Relaxed structures: Fm-3m NbN(100) on Pm-3m KZnF3(100)

8 cells of NbN(100) on 5 of KZnF3(100), with [010] along [012]; the film is strained by +2.4% and +2.4% in the plane and −0.6% along its normal. The learned potential PET-MAD placed the film on the substrate, for up to three pairs of terminations. DFT then relaxed up to 6 Å on each side of the interface, with the rest of the substrate held and the rest of the film rigid, and the same atoms of each slab alone.

The interface (75 F, 25 K, 48 N, 48 Nb and 25 Zn atoms), relaxed in r2SCAN+rVV10:
221
Lattice="4.0344 8.0688 0 -8.0688 4.0344 0 0 0 44.8" pbc="T T F"
F -2.022 2.016 6.605
F -6.057 6.05 6.605
F -2.022 6.05 6.605
F 2.012 6.05 6.605
F -2.022 10.085 6.605
K -4.037 4.032 6.773
K -0.003 4.032 6.773
K -4.037 8.067 6.773
K -0.003 8.067 6.773
K 4.032 8.067 6.773
Zn -2.021 2.017 8.598
F -0.003 2.015 8.641
F -6.055 4.034 8.641
F -2.021 4.034 8.641
F 2.014 4.034 8.641
F -4.037 6.049 8.641
F -0.003 6.049 8.641
Zn -6.055 6.051 8.598
Zn -2.021 6.051 8.598
Zn 2.014 6.051 8.598
F -2.021 8.069 8.641
F 2.014 8.069 8.641
F -4.037 10.083 8.641
Zn -2.021 10.086 8.598
F -0.003 10.083 8.641
F -2.018 2.016 10.627
F -6.053 6.05 10.627
F -2.018 6.05 10.627
F 2.016 6.05 10.627
F -2.018 10.085 10.627
K -4.036 4.03 10.663
K -0.002 4.031 10.663
K -4.036 8.065 10.663
K -0.002 8.065 10.663
K 4.033 8.065 10.663
F -4.034 2.017 12.643
Zn -2.017 2.017 12.643
F 0 2.017 12.643
F -6.052 4.034 12.643
F -2.017 4.034 12.643
F 2.017 4.034 12.643
Zn -6.052 6.052 12.643
F -4.034 6.052 12.643
Zn -2.017 6.052 12.643
F 0 6.052 12.643
Zn 2.017 6.052 12.643
F -2.017 8.069 12.643
F 2.017 8.069 12.643
F -4.034 10.086 12.643
Zn -2.017 10.086 12.643
K 0 0 14.66
F -2.017 2.017 14.66
K -4.034 4.034 14.66
K 0 4.034 14.66
F -6.052 6.052 14.66
F -2.017 6.052 14.66
F 2.017 6.052 14.66
K -4.034 8.069 14.66
K 0 8.069 14.66
F -2.017 10.086 14.66
F -4.034 2.017 16.677
Zn -2.017 2.017 16.677
F 0 2.017 16.677
F -6.052 4.034 16.677
F -2.017 4.034 16.677
F 2.017 4.034 16.677
Zn -6.052 6.052 16.677
F -4.034 6.052 16.677
Zn -2.017 6.052 16.677
F 0 6.052 16.677
Zn 2.017 6.052 16.677
F -2.017 8.069 16.677
F 2.017 8.069 16.677
F -4.034 10.086 16.677
Zn -2.017 10.086 16.677
K 0 0 18.695
F -2.017 2.017 18.695
K -4.034 4.034 18.695
K 0 4.034 18.695
F -6.052 6.052 18.695
F -2.017 6.052 18.695
F 2.017 6.052 18.695
K -4.034 8.069 18.695
K 0 8.069 18.695
F -2.017 10.086 18.695
F -4.006 2.011 20.648
F -4.021 10.081 20.572
Zn -2.009 10.07 20.637
Zn -2.034 2.012 20.725
F -0.032 2.03 20.683
F -2.05 4.019 20.698
F -6.036 4.097 20.661
Zn -2.036 6.046 20.725
F 0.039 6.011 20.744
Zn -6.077 6.08 20.743
F -1.983 8.031 20.666
F 2.045 8.057 20.681
F 2.007 4.035 20.779
Zn 2.067 6.028 20.753
F -4.084 6.08 20.791
K -7.994 4.021 22.471
K 0.101 8.028 22.481
F -1.955 10.209 22.538
K -0.136 3.977 22.609
F -2.146 5.899 22.723
K -4.063 4.121 22.797
F 2.468 6.154 22.813
F -2.075 1.92 22.859
F -6.382 6.199 22.885
K -4.102 7.889 23.013
F 0.23 5.921 24.034
F -1.704 8.256 24.114
F -6.196 3.957 24.282
Zn -1.903 10.126 24.514
Zn -1.638 6.251 24.675
Zn 2.095 6.187 24.797
Zn -2.113 1.751 24.923
Zn -6.637 5.87 24.868
F -0.379 0.686 25.001
F -4.033 2.481 25.039
F 1.937 4.167 25.032
F 1.093 8 25.022
F -3.763 9.719 24.985
F -1.097 3.434 25.06
F -4.673 5.788 25.093
N 0.988 2.323 26.864
N 2.735 6.521 26.867
N -1.22 8.569 27.019
N -2.174 1.578 27.104
N -6.228 3.405 27.102
N -0.056 5.563 27.081
N -4.143 7.573 27.132
Nb -0.08 0.321 27.227
Nb -0.966 3.531 27.239
Nb 1.697 4.38 27.184
Nb -4.855 5.663 27.218
Nb -1.914 6.618 27.219
Nb -3.417 9.566 27.209
Nb -4.29 2.325 27.266
N -3.105 4.543 27.252
Nb 0.829 7.682 27.258
Nb 0.857 2.579 29.154
Nb 3.03 6.528 29.16
N -0.174 0.578 29.285
N -4.213 2.614 29.317
Nb -6.342 3.431 29.333
N -1.239 3.459 29.335
N 1.97 4.531 29.288
N -5.287 5.442 29.276
Nb -0.134 5.424 29.314
Nb -4.082 7.389 29.31
N 0.968 7.393 29.322
Nb -0.989 8.541 29.267
N -3.072 9.41 29.311
Nb -2.274 1.454 29.369
Nb -3.183 4.663 29.383
N -2.043 6.578 29.363
Nb -0.008 0.265 31.426
Nb -3.985 2.297 31.448
N 0.993 2.333 31.389
Nb -4.972 5.509 31.422
N 2.778 6.481 31.389
N -1.884 1.509 31.489
N -5.95 3.519 31.486
Nb -0.865 3.548 31.459
N -3.03 4.317 31.506
Nb 1.712 4.441 31.465
N -0.17 5.696 31.488
Nb -2.321 6.428 31.489
N -4.219 7.657 31.482
Nb 0.869 7.722 31.451
N -1.256 8.523 31.463
Nb -3.194 9.755 31.483
N -0.106 0.465 33.613
Nb -2.123 1.473 33.613
N -4.14 2.482 33.613
Nb 0.903 2.482 33.613
Nb -6.157 3.49 33.613
N -1.114 3.491 33.613
Nb -3.131 4.499 33.613
N 1.912 4.499 33.613
N -5.149 5.508 33.613
Nb -0.106 5.508 33.613
N -2.123 6.516 33.613
Nb 2.92 6.516 33.613
Nb -4.14 7.525 33.613
N 0.903 7.525 33.613
Nb -1.114 8.534 33.613
N -3.131 9.542 33.613
N -2.117 1.48 35.765
N 0.908 2.489 35.765
N -6.152 3.497 35.765
N -3.126 4.506 35.765
N -0.1 5.514 35.765
N 2.926 6.523 35.765
N -4.135 7.532 35.765
N -1.109 8.54 35.765
Nb -0.099 0.469 35.921
Nb -4.133 2.487 35.921
Nb -1.108 3.495 35.921
Nb 1.918 4.504 35.921
Nb -5.142 5.512 35.921
Nb -2.116 6.521 35.921
Nb 0.909 7.53 35.921
Nb -3.125 9.547 35.921
Nb -2.115 1.478 37.838
Nb 0.911 2.486 37.838
Nb -6.15 3.495 37.838
Nb -3.124 4.504 37.838
Nb -0.098 5.512 37.838
Nb 2.928 6.521 37.838
Nb -4.132 7.529 37.838
Nb -1.107 8.538 37.838
N -0.095 0.471 38.101
N -4.129 2.488 38.101
N -1.104 3.497 38.101
N 1.922 4.505 38.101
N -5.138 5.514 38.101
N -2.112 6.522 38.101
N 0.914 7.531 38.101
N -3.121 9.548 38.101

The strained slab of Fm-3m NbN(100) alone (48 N and 48 Nb atoms), relaxed in r2SCAN+rVV10:
96
Lattice="4.0344 8.0688 0 -8.0688 4.0344 0 0 0 25.6" pbc="T T F"
N -3.077 4.449 7.123
N 2.952 6.477 7.135
N -2.027 1.505 7.191
N -0.052 5.577 7.162
N -6.128 3.523 7.299
N 0.956 2.566 7.378
N -4.059 7.483 7.361
N -1.022 8.581 7.351
Nb -0.147 0.371 7.513
Nb -3.971 2.428 7.517
Nb -1.061 3.612 7.505
Nb 1.849 4.569 7.517
Nb -4.953 5.474 7.531
Nb -2.095 6.39 7.505
Nb 1.035 7.567 7.509
Nb -3.127 9.687 7.539
Nb -3.124 4.634 9.447
N -0.096 0.633 9.533
Nb -2.209 1.444 9.484
N -4.14 2.65 9.544
N -1.21 3.46 9.523
N 2.137 4.548 9.538
Nb 0.012 5.384 9.463
N -5.249 5.491 9.549
N -1.906 6.58 9.519
Nb 3.1 6.567 9.459
N 1.014 7.391 9.532
Nb 0.9 2.677 9.603
Nb -6.241 3.463 9.583
Nb -4.01 7.377 9.621
Nb -0.887 8.611 9.581
N -3.013 9.405 9.56
N -2.996 4.385 11.643
N 2.818 6.512 11.647
Nb 0.057 0.295 11.691
N -1.897 1.514 11.666
Nb -4.008 2.312 11.704
N 1.049 2.323 11.734
Nb -0.864 3.537 11.688
N -5.888 3.569 11.715
Nb 1.786 4.459 11.697
Nb -4.884 5.604 11.701
N -0.121 5.662 11.657
Nb -2.25 6.513 11.68
N -4.149 7.748 11.741
Nb 0.877 7.727 11.695
N -1.243 8.521 11.72
Nb -3.143 9.78 11.706
N -0.044 0.485 13.844
Nb -2.061 1.494 13.844
N -4.078 2.502 13.844
Nb 0.965 2.502 13.844
Nb -6.095 3.511 13.844
N -1.052 3.511 13.844
Nb -3.069 4.519 13.844
N 1.973 4.519 13.844
N -5.087 5.528 13.844
Nb -0.044 5.528 13.844
N -2.061 6.537 13.844
Nb 2.982 6.537 13.844
Nb -4.078 7.545 13.844
N 0.965 7.545 13.844
Nb -1.052 8.554 13.844
N -3.069 9.562 13.844
N -2.055 1.5 15.996
N 0.97 2.509 15.996
N -6.09 3.517 15.996
N -3.064 4.526 15.996
N -0.038 5.535 15.996
N 2.987 6.543 15.996
N -4.073 7.552 15.996
N -1.047 8.56 15.996
Nb -0.037 0.49 16.152
Nb -4.072 2.507 16.152
Nb -1.046 3.515 16.152
Nb 1.98 4.524 16.152
Nb -5.08 5.533 16.152
Nb -2.054 6.541 16.152
Nb 0.971 7.55 16.152
Nb -3.063 9.567 16.152
Nb -2.053 1.498 18.069
Nb 0.972 2.507 18.069
Nb -6.088 3.515 18.069
Nb -3.062 4.524 18.069
Nb -0.036 5.532 18.069
Nb 2.99 6.541 18.069
Nb -4.07 7.55 18.069
Nb -1.045 8.558 18.069
N -0.033 0.491 18.332
N -4.067 2.508 18.332
N -1.042 3.517 18.332
N 1.984 4.525 18.332
N -5.076 5.534 18.332
N -2.05 6.543 18.332
N 0.976 7.551 18.332
N -3.059 9.568 18.332

The interface (75 F, 25 K, 48 N, 48 Nb and 25 Zn atoms), relaxed in r2SCAN+rVV10:
221
Lattice="4.0344 8.0688 0 -8.0688 4.0344 0 0 0 44.8" pbc="T T F"
F -4.041 2.02 6.536
F -0.006 2.02 6.536
F -6.061 4.033 6.534
F -2.027 4.033 6.534
F 2.008 4.033 6.534
F -4.041 6.055 6.536
F -0.006 6.055 6.536
F -2.027 8.067 6.534
F 2.008 8.067 6.534
F -4.041 10.089 6.536
Zn -2.025 2.018 6.602
Zn -6.059 6.052 6.602
Zn -2.025 6.052 6.602
Zn 2.01 6.052 6.602
Zn -2.025 10.087 6.602
K -4.039 4.034 8.52
K -0.005 4.034 8.52
K -4.039 8.068 8.52
K -0.005 8.068 8.52
K 4.029 8.068 8.52
F -2.021 2.017 8.588
F -6.055 6.051 8.588
F -2.021 6.051 8.588
F 2.013 6.051 8.588
F -2.021 10.085 8.588
Zn -2.021 2.019 10.603
F -0.004 2.017 10.598
F -6.056 4.036 10.6
F -2.022 4.036 10.6
F 2.013 4.036 10.6
Zn -6.055 6.053 10.603
F -4.038 6.051 10.598
Zn -2.021 6.053 10.603
F -0.004 6.051 10.598
Zn 2.013 6.053 10.603
F -2.022 8.071 10.6
F 2.013 8.071 10.6
F -4.038 10.085 10.598
Zn -2.021 10.088 10.603
F -0.004 10.085 10.598
K 0 0 12.613
F -2.017 2.017 12.613
K -4.034 4.034 12.613
K 0 4.034 12.613
F -6.052 6.052 12.613
F -2.017 6.052 12.613
F 2.017 6.052 12.613
K -4.034 8.069 12.613
K 0 8.069 12.613
F -2.017 10.086 12.613
F -4.034 2.017 14.63
Zn -2.017 2.017 14.63
F 0 2.017 14.63
F -6.052 4.034 14.63
F -2.017 4.034 14.63
F 2.017 4.034 14.63
Zn -6.052 6.052 14.63
F -4.034 6.052 14.63
Zn -2.017 6.052 14.63
F 0 6.052 14.63
Zn 2.017 6.052 14.63
F -2.017 8.069 14.63
F 2.017 8.069 14.63
F -4.034 10.086 14.63
Zn -2.017 10.086 14.63
K 0 0 16.648
F -2.017 2.017 16.648
K -4.034 4.034 16.648
K 0 4.034 16.648
F -6.052 6.052 16.648
F -2.017 6.052 16.648
F 2.017 6.052 16.648
K -4.034 8.069 16.648
K 0 8.069 16.648
F -2.017 10.086 16.648
F -4.034 2.017 18.665
Zn -2.017 2.017 18.665
F 0 2.017 18.665
F -6.052 4.034 18.665
F -2.017 4.034 18.665
F 2.017 4.034 18.665
Zn -6.052 6.052 18.665
F -4.034 6.052 18.665
Zn -2.017 6.052 18.665
F 0 6.052 18.665
Zn 2.017 6.052 18.665
F -2.017 8.069 18.665
F 2.017 8.069 18.665
F -4.034 10.086 18.665
Zn -2.017 10.086 18.665
K -4.037 4.025 20.649
K -0.001 4.045 20.645
K -0.003 8.069 20.638
K 4.027 8.066 20.648
F -2.036 2.053 20.674
F -6.049 6.049 20.683
F -2.007 6.02 20.677
F 2.055 6.06 20.677
K -4.026 8.072 20.65
F -2.058 10.078 20.68
F -0.046 2.062 22.642
F 0.035 6.046 22.602
F -2.031 8.032 22.606
F 2.022 8.104 22.583
F -0.048 10.09 22.602
Zn -2.065 2.032 22.716
F -6.094 3.989 22.68
F -2.024 4.033 22.7
F -3.993 6.006 22.664
Zn -1.981 6.033 22.725
Zn -6.051 6.054 22.659
Zn 2.037 6.097 22.73
F -6.007 8.12 22.662
Zn -2.041 10.044 22.738
F -4.034 10.088 22.73
K 0.06 4.11 24.43
K -0.092 0.113 24.458
K -4.104 3.943 24.468
K -3.947 7.974 24.48
K -0.01 8.061 24.474
F -6.062 6.074 24.566
F -2.289 1.989 24.741
F -1.753 6.048 24.763
F 2.016 6.368 24.77
F -2.011 9.789 24.791
N -2.03 4 27.13
N 0.909 5.013 27.113
N -4.057 10.056 27.121
N -0.932 0.956 27.193
N -5.01 3.099 27.207
N -3.122 7.101 27.215
N -6.09 6.043 27.33
Nb 2.02 6.782 27.327
N 0.028 8.108 27.256
Nb -2.789 1.954 27.377
Nb -1.297 6.018 27.374
Nb -2.065 9.377 27.358
Nb 0.083 3.101 27.499
Nb -7.088 4.013 27.526
Nb -4.056 5.018 27.525
Nb -5.142 8.005 27.526
Nb -1.183 1.014 29.425
N -3.127 2.191 29.434
Nb -2.098 4.196 29.408
Nb 1.065 5 29.402
N -0.869 6.117 29.424
N 2.072 6.994 29.419
Nb 0.16 8.155 29.434
N -1.969 8.978 29.417
Nb -3.934 10.17 29.413
Nb -5.19 3.03 29.476
N -0.143 3.058 29.497
N -7.147 4.232 29.53
N -4.202 5.045 29.537
Nb -2.979 6.979 29.465
N -4.883 8.149 29.531
Nb -6.11 6.228 29.558
N -0.869 1.08 31.609
Nb -2.994 1.872 31.619
N -4.875 3.099 31.633
Nb 0.184 3.092 31.64
Nb -6.98 3.861 31.642
N -1.955 3.906 31.591
N 0.903 5.241 31.583
Nb -1.21 6.045 31.608
N -3.107 7.276 31.625
Nb 1.91 7.29 31.622
N -0.209 8.067 31.612
Nb -2.115 9.288 31.616
N -4.236 10.1 31.598
Nb -3.802 5.155 31.651
N -5.968 5.915 31.679
Nb -5.29 8.076 31.652
Nb -1.01 1.051 33.773
N -3.028 2.06 33.773
Nb -5.045 3.068 33.773
N -0.002 3.068 33.773
N -7.062 4.077 33.773
Nb -2.019 4.077 33.773
N -4.036 5.086 33.773
Nb 1.007 5.086 33.773
Nb -6.053 6.094 33.773
N -1.01 6.094 33.773
Nb -3.028 7.103 33.773
N 2.015 7.103 33.773
N -5.045 8.111 33.773
Nb -0.002 8.111 33.773
N -2.019 9.12 33.773
Nb -4.036 10.129 33.773
N -1.005 1.058 35.925
N -5.039 3.075 35.925
N -2.014 4.084 35.925
N 1.012 5.092 35.925
N -6.048 6.101 35.925
N -3.022 7.109 35.925
N 0.004 8.118 35.925
N -4.031 10.135 35.925
Nb -3.021 2.064 36.081
Nb 0.005 3.073 36.081
Nb -7.055 4.082 36.081
Nb -4.03 5.09 36.081
Nb -1.004 6.099 36.081
Nb 2.022 7.107 36.081
Nb -5.038 8.116 36.081
Nb -2.013 9.125 36.081
Nb -1.003 1.056 37.998
Nb -5.037 3.073 37.998
Nb -2.011 4.081 37.998
Nb 1.014 5.09 37.998
Nb -6.046 6.099 37.998
Nb -3.02 7.107 37.998
Nb 0.006 8.116 37.998
Nb -4.029 10.133 37.998
N -3.017 2.066 38.261
N 0.009 3.074 38.261
N -7.051 4.083 38.261
N -4.025 5.092 38.261
N -1 6.1 38.261
N 2.026 7.109 38.261
N -5.034 8.117 38.261
N -2.008 9.126 38.261
